Relaxed surfaces of Cu3AsO4 (I-42m)

Miller indices refer to the conventional cell with roughly a = 4.5 Å, c = 8.9 Å. A slab's termination, or an adsorbate's site, needn't be the most stable one. Unless it was free, the lattice is the bulk crystal's, which may come from another functional.

A (112) slab (4 As, 12 Cu and 16 O atoms), relaxed in r2SCAN+rVV10 with the first 16 atoms held:
32
Lattice="5.581 0 0 0 6.441 0 0 0 22.9411" pbc="T T F"
O 0.004 3.221 9.7
O 5.345 0 10.04
O 2.909 1.402 10.036
O 2.909 5.039 10.036
As 3.723 0 10.611
Cu 0.932 1.61 10.611
Cu 3.723 3.221 10.611
Cu 0.932 4.831 10.611
O 3.726 0 12.33
O 1.051 1.818 12.666
O 3.486 3.221 12.67
O 1.051 4.623 12.666
Cu 1.864 0 13.241
Cu 4.655 1.61 13.241
As 1.864 3.221 13.241
Cu 4.655 4.831 13.241
O 4.768 1.866 7.418
O 4.768 4.575 7.418
O 1.733 3.221 7.548
O 1.612 0 7.566
Cu 5.286 0 7.591
Cu 2.9 1.297 7.626
Cu 2.9 5.144 7.626
As 0.091 3.221 7.963
O 1.924 3.221 14.939
O 1.5 0 15.314
Cu 2.946 1.286 15.26
Cu 2.946 5.155 15.26
O 4.844 1.373 15.399
Cu 5.124 3.221 15.402
O 4.844 5.068 15.399
As 0.036 0 16.281

A (111) slab (7 As, 21 Cu and 28 O atoms), relaxed in r2SCAN+rVV10 with the first 20 atoms held:
56
Lattice="6.441 0 0 -3.2205 9.6682 0 0 0 24.3406" pbc="T T F"
Cu 0 8.595 10.438
As 3.221 8.595 10.438
O 0 4.769 10.574
O 3.221 4.631 10.966
Cu -1.61 5.91 11.197
Cu 1.61 5.91 11.197
O 1.818 2.286 11.625
O 4.623 2.286 11.625
Cu 0 3.225 11.957
As 3.221 3.225 11.957
O 3.221 9.067 12.092
O 0 8.928 12.484
Cu 1.61 0.54 12.716
Cu 4.831 0.54 12.716
O -1.402 6.584 13.143
O 1.402 6.584 13.143
As 0 7.523 13.475
Cu 3.221 7.523 13.475
O 3.221 3.697 13.61
O 0 3.558 14.003
O -1.364 8.434 7.162
O 1.364 8.434 7.162
As 0 9.554 7.199
Cu 3.221 8.683 7.266
Cu -1.855 6.699 7.855
Cu 1.855 6.699 7.855
O 0 5.745 8.002
O 3.221 5.533 8.156
O 1.343 3.311 8.605
O 5.098 3.311 8.605
Cu 3.221 3.736 8.678
As 0 4.312 8.911
O 3.221 0.249 9.018
Cu 1.844 1.578 9.304
Cu 4.597 1.578 9.304
O 0 0.361 9.516
O -1.808 7.664 10.206
O 1.808 7.664 10.206
Cu 1.679 4.883 14.454
Cu 4.762 4.883 14.454
O 1.41 1.297 14.708
O 5.031 1.297 14.708
As 0 2.236 15.084
Cu 3.221 2.431 15.135
O 0 8.064 15.088
Cu -1.953 9.096 15.159
Cu 1.953 9.096 15.159
O 3.221 7.677 15.605
Cu 0 5.906 16.281
O -1.835 5.549 16.398
O 1.835 5.549 16.398
O 0 2.902 16.644
Cu 2.015 3.649 16.889
Cu 4.426 3.649 16.889
O 3.221 2.256 17.029
As 3.221 6.579 16.978

A (213) slab (7 As, 21 Cu and 28 O atoms), relaxed in r2SCAN+rVV10 with the first 21 atoms held:
56
Lattice="5.581 0 0 1.8584 10.0132 0 0 0 25.6371" pbc="T T F"
O 3.486 1.876 10.826
Cu 4.655 0.172 10.953
O 1.051 3.23 11.19
O 3.726 5.072 11.344
As 1.864 1.726 11.376
Cu 4.655 3.279 11.799
O 6.632 6.738 12.146
Cu 1.864 4.833 12.222
O 3.486 8.09 12.518
Cu 4.655 6.387 12.645
O 6.632 9.444 12.882
O 1.868 1.274 13.036
As 1.864 7.94 13.068
Cu 4.655 9.494 13.491
O 4.774 2.94 13.838
Cu 5.587 1.035 13.914
O 1.628 4.292 14.21
Cu 2.796 2.588 14.337
O 4.774 5.646 14.574
O 1.868 7.489 14.728
As 5.587 4.142 14.76
O 4.845 8.164 6.992
O 2.767 0.848 7.48
O 7.179 9.628 7.468
As 5.514 9.458 7.845
Cu 0.952 1.318 7.976
Cu 5.489 6.722 7.95
Cu 2.364 8.084 8.201
Cu 3.303 2.479 8.348
O 5.201 2.479 8.424
O 2.803 4.315 8.749
Cu 0.991 3.607 8.835
O 5.417 5.353 9.197
O 3.016 6.926 9.517
O 5.338 9.16 9.553
As 3.75 5.381 9.663
Cu 6.268 7.687 10.403
Cu 3.294 8.677 10.41
O 1.019 0.548 10.494
Cu 2.851 5.426 15.497
O 4.863 8.931 15.466
O 5.417 0.385 15.808
Cu 5.927 7.095 15.961
Cu 3.068 7.93 16.189
O 2.967 1.5 16.286
Cu 1.115 1.999 16.299
As 3.877 0.037 16.448
O 5.554 3.564 16.361
Cu 3.338 3.239 16.899
Cu 1.383 5.407 17.542
O 3.163 4.971 17.554
O 5.435 6.368 17.681
O 3.27 7.654 18.09
O 5.792 9.625 18.068
Cu 1.634 8.457 18.178
As 4.015 6.177 18.673

A (103) slab (10 As, 30 Cu and 40 O atoms), relaxed in r2SCAN+rVV10 with the first 30 atoms held:
80
Lattice="8.5226 0 0 2.4339 8.7778 0 0 0 26.7786" pbc="T T F"
O 8.527 1.333 11.379
O 9.744 5.722 11.379
Cu 2.441 4.049 11.494
Cu 3.658 8.438 11.494
O 3.131 0.466 11.608
O 4.348 4.855 11.608
Cu 5.486 3.205 12.125
Cu 6.703 7.594 12.125
O 7.468 3.685 12.48
O 8.685 8.074 12.48
As 8.53 2.361 12.757
As 9.747 6.75 12.757
O 1.6 2.949 13.035
O 2.817 7.337 13.035
Cu 3.052 1.517 13.389
Cu 4.269 5.906 13.389
O 4.877 2.345 13.907
O 6.094 6.734 13.907
Cu 6.096 0.673 14.021
Cu 7.313 5.062 14.021
O 8.003 1.478 14.136
O 9.22 5.867 14.136
Cu 1.835 4.218 14.653
Cu 3.052 8.606 14.653
O 2.6 0.308 15.007
O 3.817 4.697 15.007
As 4.879 3.373 15.285
As 6.096 7.762 15.285
O 6.471 3.961 15.563
O 7.688 8.35 15.563
As 8.508 4.511 6.998
O 6.522 1.748 7.132
O 7.719 6.032 7.094
As 7.705 0.404 7.196
O 1.6 5.065 7.573
Cu 4.999 0.968 7.839
O 0.64 1.105 7.932
Cu 3.176 4.551 8.296
Cu 6.133 3.121 8.408
Cu 9.89 6.696 8.46
O 7.994 3.854 8.713
O 9.4 8.465 8.723
Cu 7.268 6.551 8.801
O 3.636 0.297 8.904
O 4.937 4.596 8.93
Cu 3.772 8.439 8.866
Cu 0.855 2.586 9.259
O 2.673 2.668 10.019
O 3.847 6.986 10.023
Cu 8.657 4.865 10.139
As 4.937 5.702 10.242
Cu 7.011 0.709 10.325
As 3.722 1.341 10.254
O 6.508 6.311 10.547
O 5.307 1.846 10.652
Cu 9.326 7.299 15.746
Cu 7.58 2.353 16.033
Cu 2.129 1.794 16.177
O 1.03 3.352 16.331
O 2.575 7.639 16.512
O 4.159 2.533 16.568
O 5.521 6.894 16.63
Cu 3.796 5.991 16.812
O 8.509 5.613 17.286
O 7.581 1.104 17.575
As 9.581 4.378 17.737
Cu 4.738 1.249 17.787
Cu 6.169 5.494 17.769
O 2.646 4.939 17.97
As 10.705 8.379 18.042
Cu 7.962 7.111 18.342
Cu 6.781 2.58 18.428
Cu 4.267 4.203 18.55
Cu 5.439 8.579 18.773
O 3.626 8.719 18.926
Cu 1.323 1.806 18.984
O 6.022 4.109 18.986
O 9.79 7.452 19.04
O 7.21 8.65 18.964
O 9.133 3.501 19.095
